Relaxed structures: Li3IrO4

In Li3IrO4, every Ir atom was replaced by Co or Rh. Each began in the structure of Li3IrO4, and the atoms and the lattice relaxed within its symmetry.

Li3IrO4 (Cmmm), spin-polarized, not the ground state, relaxed in PBEsol (our DFT code):
{"group": "Cmmm", "cell": {"a": 5.883, "b": 7.947, "c": 3.061}, "sites": [["Ir", "2b", 0, 0.5, 0], ["Li", "2a", 0, 0, 0], ["Li", "4f", 0.25, 0.25, 0.5], ["O", "4h", 0.2233, 0.5, 0.5], ["O", "4i", 0, 0.2605, 0]]}

Li3IrO4 (Cmmm), spin-polarized, not the ground state, relaxed in LDA (VASP) (doubtful):
{"group": "Cmmm", "cell": {"a": 5.744, "b": 7.887, "c": 3.025}, "sites": [["Ir", "2b", 0, 0.5, 0], ["Li", "2a", 0, 0, 0], ["Li", "4f", 0.25, 0.25, 0.5], ["O", "4h", 0.2285, 0.5, 0.5], ["O", "4i", 0, 0.2578, 0]]}

Li3IrO4 (Cmmm), spin-polarized, not the ground state, relaxed in OFR2 (VASP):
{"group": "Cmmm", "cell": {"a": 5.868, "b": 7.952, "c": 3.07}, "sites": [["Ir", "2b", 0, 0.5, 0], ["Li", "2a", 0, 0, 0], ["Li", "4f", 0.25, 0.25, 0.5], ["O", "4h", 0.2272, 0.5, 0.5], ["O", "4i", 0, 0.2593, 0]]}

Li3IrO4 (Cmmm), spin-polarized, not the ground state, relaxed in HSE06 (our DFT code):
{"group": "Cmmm", "cell": {"a": 5.957, "b": 7.895, "c": 3.053}, "sites": [["Ir", "2b", 0, 0.5, 0], ["Li", "2a", 0, 0, 0], ["Li", "4f", 0.25, 0.25, 0.5], ["O", "4h", 0.2202, 0.5, 0.5], ["O", "4i", 0, 0.2621, 0]]}

Li3IrO4 (Cmmm), spin-polarized, not the ground state, relaxed in HISS (our DFT code):
{"group": "Cmmm", "cell": {"a": 5.937, "b": 7.874, "c": 3.035}, "sites": [["Ir", "2b", 0, 0.5, 0], ["Li", "2a", 0, 0, 0], ["Li", "4f", 0.25, 0.25, 0.5], ["O", "4h", 0.2193, 0.5, 0.5], ["O", "4i", 0, 0.2634, 0]]}

Li3IrO4 (Cmmm), spin-polarized, not the ground state, relaxed in vdW-DF2 (SIESTA):
{"group": "Cmmm", "cell": {"a": 6.113, "b": 8.134, "c": 3.158}, "sites": [["Ir", "2b", 0, 0.5, 0], ["Li", "2a", 0, 0, 0], ["Li", "4f", 0.25, 0.25, 0.5], ["O", "4h", 0.2256, 0.5, 0.5], ["O", "4i", 0, 0.2597, 0]]}

Li3CoO4 (Cmmm), spin-polarized, not the ground state, relaxed in PBEsol (our DFT code):
{"group": "Cmmm", "cell": {"a": 5.698, "b": 7.863, "c": 2.828}, "sites": [["Co", "2b", 0, 0.5, 0], ["Li", "2a", 0, 0, 0], ["Li", "4f", 0.25, 0.25, 0.5], ["O", "4h", 0.2219, 0.5, 0.5], ["O", "4i", 0, 0.2733, 0]]}

Li3CoO4 (Cmmm), spin-polarized, not the ground state, relaxed in LDA (VASP):
{"group": "Cmmm", "cell": {"a": 5.595, "b": 7.753, "c": 2.783}, "sites": [["Co", "2b", 0, 0.5, 0], ["Li", "2a", 0, 0, 0], ["Li", "4f", 0.25, 0.25, 0.5], ["O", "4h", 0.2234, 0.5, 0.5], ["O", "4i", 0, 0.2703, 0]]}

Li3CoO4 (Cmmm), spin-polarized, not the ground state, relaxed in OFR2 (VASP):
{"group": "Cmmm", "cell": {"a": 5.688, "b": 7.865, "c": 2.823}, "sites": [["Co", "2b", 0, 0.5, 0], ["Li", "2a", 0, 0, 0], ["Li", "4f", 0.25, 0.25, 0.5], ["O", "4h", 0.2239, 0.5, 0.5], ["O", "4i", 0, 0.2732, 0]]}

Li3CoO4 (Cmmm), spin-polarized, not the ground state, relaxed in HSE06 (our DFT code):
{"group": "Cmmm", "cell": {"a": 5.734, "b": 7.837, "c": 2.832}, "sites": [["Co", "2b", 0, 0.5, 0], ["Li", "2a", 0, 0, 0], ["Li", "4f", 0.25, 0.25, 0.5], ["O", "4h", 0.2224, 0.5, 0.5], ["O", "4i", 0, 0.2784, 0]]}

Li3CoO4 (Cmmm), spin-polarized, not the ground state, relaxed in HISS (our DFT code):
{"group": "Cmmm", "cell": {"a": 5.712, "b": 7.805, "c": 2.816}, "sites": [["Co", "2b", 0, 0.5, 0], ["Li", "2a", 0, 0, 0], ["Li", "4f", 0.25, 0.25, 0.5], ["O", "4h", 0.2212, 0.5, 0.5], ["O", "4i", 0, 0.2798, 0]]}

Li3RhO4 (Cmmm), spin-polarized, not the ground state, relaxed in PBEsol (our DFT code):
{"group": "Cmmm", "cell": {"a": 5.845, "b": 7.98, "c": 2.988}, "sites": [["Li", "2a", 0, 0, 0], ["Li", "4f", 0.25, 0.25, 0.5], ["O", "4h", 0.2289, 0.5, 0.5], ["O", "4i", 0, 0.2634, 0], ["Rh", "2b", 0, 0.5, 0]]}

Li3RhO4 (Cmmm), spin-polarized, not the ground state, relaxed in LDA (VASP):
{"group": "Cmmm", "cell": {"a": 5.711, "b": 7.892, "c": 2.947}, "sites": [["Li", "2a", 0, 0, 0], ["Li", "4f", 0.25, 0.25, 0.5], ["O", "4h", 0.2326, 0.5, 0.5], ["O", "4i", 0, 0.2614, 0], ["Rh", "2b", 0, 0.5, 0]]}

Li3RhO4 (Cmmm), spin-polarized, not the ground state, relaxed in OFR2 (VASP):
{"group": "Cmmm", "cell": {"a": 5.837, "b": 7.973, "c": 2.986}, "sites": [["Li", "2a", 0, 0, 0], ["Li", "4f", 0.25, 0.25, 0.5], ["O", "4h", 0.2313, 0.5, 0.5], ["O", "4i", 0, 0.2629, 0], ["Rh", "2b", 0, 0.5, 0]]}

Li3RhO4 (Cmmm), spin-polarized, not the ground state, relaxed in HISS (our DFT code):
{"group": "Cmmm", "cell": {"a": 5.885, "b": 7.904, "c": 2.97}, "sites": [["Li", "2a", 0, 0, 0], ["Li", "4f", 0.25, 0.25, 0.5], ["O", "4h", 0.225, 0.5, 0.5], ["O", "4i", 0, 0.2679, 0], ["Rh", "2b", 0, 0.5, 0]]}

Li3RhO4 (Cmmm), spin-polarized, not the ground state, relaxed in vdW-DF2 (SIESTA):
{"group": "Cmmm", "cell": {"a": 6.077, "b": 8.196, "c": 3.1}, "sites": [["Li", "2a", 0, 0, 0], ["Li", "4f", 0.25, 0.25, 0.5], ["O", "4h", 0.2314, 0.5, 0.5], ["O", "4i", 0, 0.2619, 0], ["Rh", "2b", 0, 0.5, 0]]}

Li3CoO4 (Cmmm), held on the lattice of Li3IrO4, spin-polarized, relaxed in r2SCAN (our DFT code):
{"group": "Cmmm", "cell": {"a": 5.915, "b": 7.938, "c": 3.063}, "sites": [["Co", "2b", 0, 0.5, 0], ["Li", "2a", 0, 0, 0], ["Li", "4f", 0.25, 0.25, 0.5], ["O", "4h", 0.2137, 0.5, 0.5], ["O", "4i", 0, 0.2786, 0]]}

Li3CoO4 (Cmmm), held on the lattice of Li3IrO4, spin-polarized, relaxed in PBEsol (our DFT code):
{"group": "Cmmm", "cell": {"a": 5.883, "b": 7.947, "c": 3.061}, "sites": [["Co", "2b", 0, 0.5, 0], ["Li", "2a", 0, 0, 0], ["Li", "4f", 0.25, 0.25, 0.5], ["O", "4h", 0.2121, 0.5, 0.5], ["O", "4i", 0, 0.2775, 0]]}

Li3CoO4 (Cmmm), held on the lattice of Li3IrO4, spin-polarized, relaxed in LDA (VASP):
{"group": "Cmmm", "cell": {"a": 5.744, "b": 7.888, "c": 3.025}, "sites": [["Co", "2b", 0, 0.5, 0], ["Li", "2a", 0, 0, 0], ["Li", "4f", 0.25, 0.25, 0.5], ["O", "4h", 0.2138, 0.5, 0.5], ["O", "4i", 0, 0.2762, 0]]}

Li3CoO4 (Cmmm), held on the lattice of Li3IrO4, spin-polarized, relaxed in OFR2 (VASP):
{"group": "Cmmm", "cell": {"a": 5.867, "b": 7.953, "c": 3.07}, "sites": [["Co", "2b", 0, 0.5, 0], ["Li", "2a", 0, 0, 0], ["Li", "4f", 0.25, 0.25, 0.5], ["O", "4h", 0.2145, 0.5, 0.5], ["O", "4i", 0, 0.2778, 0]]}

Li3CoO4 (Cmmm), held on the lattice of Li3IrO4, spin-polarized, relaxed in HSE06 (our DFT code):
{"group": "Cmmm", "cell": {"a": 5.959, "b": 7.893, "c": 3.053}, "sites": [["Co", "2b", 0, 0.5, 0], ["Li", "2a", 0, 0, 0], ["Li", "4f", 0.25, 0.25, 0.5], ["O", "4h", 0.212, 0.5, 0.5], ["O", "4i", 0, 0.2802, 0]]}

Li3CoO4 (Cmmm), held on the lattice of Li3IrO4, spin-polarized, relaxed in HISS (our DFT code):
{"group": "Cmmm", "cell": {"a": 5.94, "b": 7.875, "c": 3.034}, "sites": [["Co", "2b", 0, 0.5, 0], ["Li", "2a", 0, 0, 0], ["Li", "4f", 0.25, 0.25, 0.5], ["O", "4h", 0.2108, 0.5, 0.5], ["O", "4i", 0, 0.2816, 0]]}
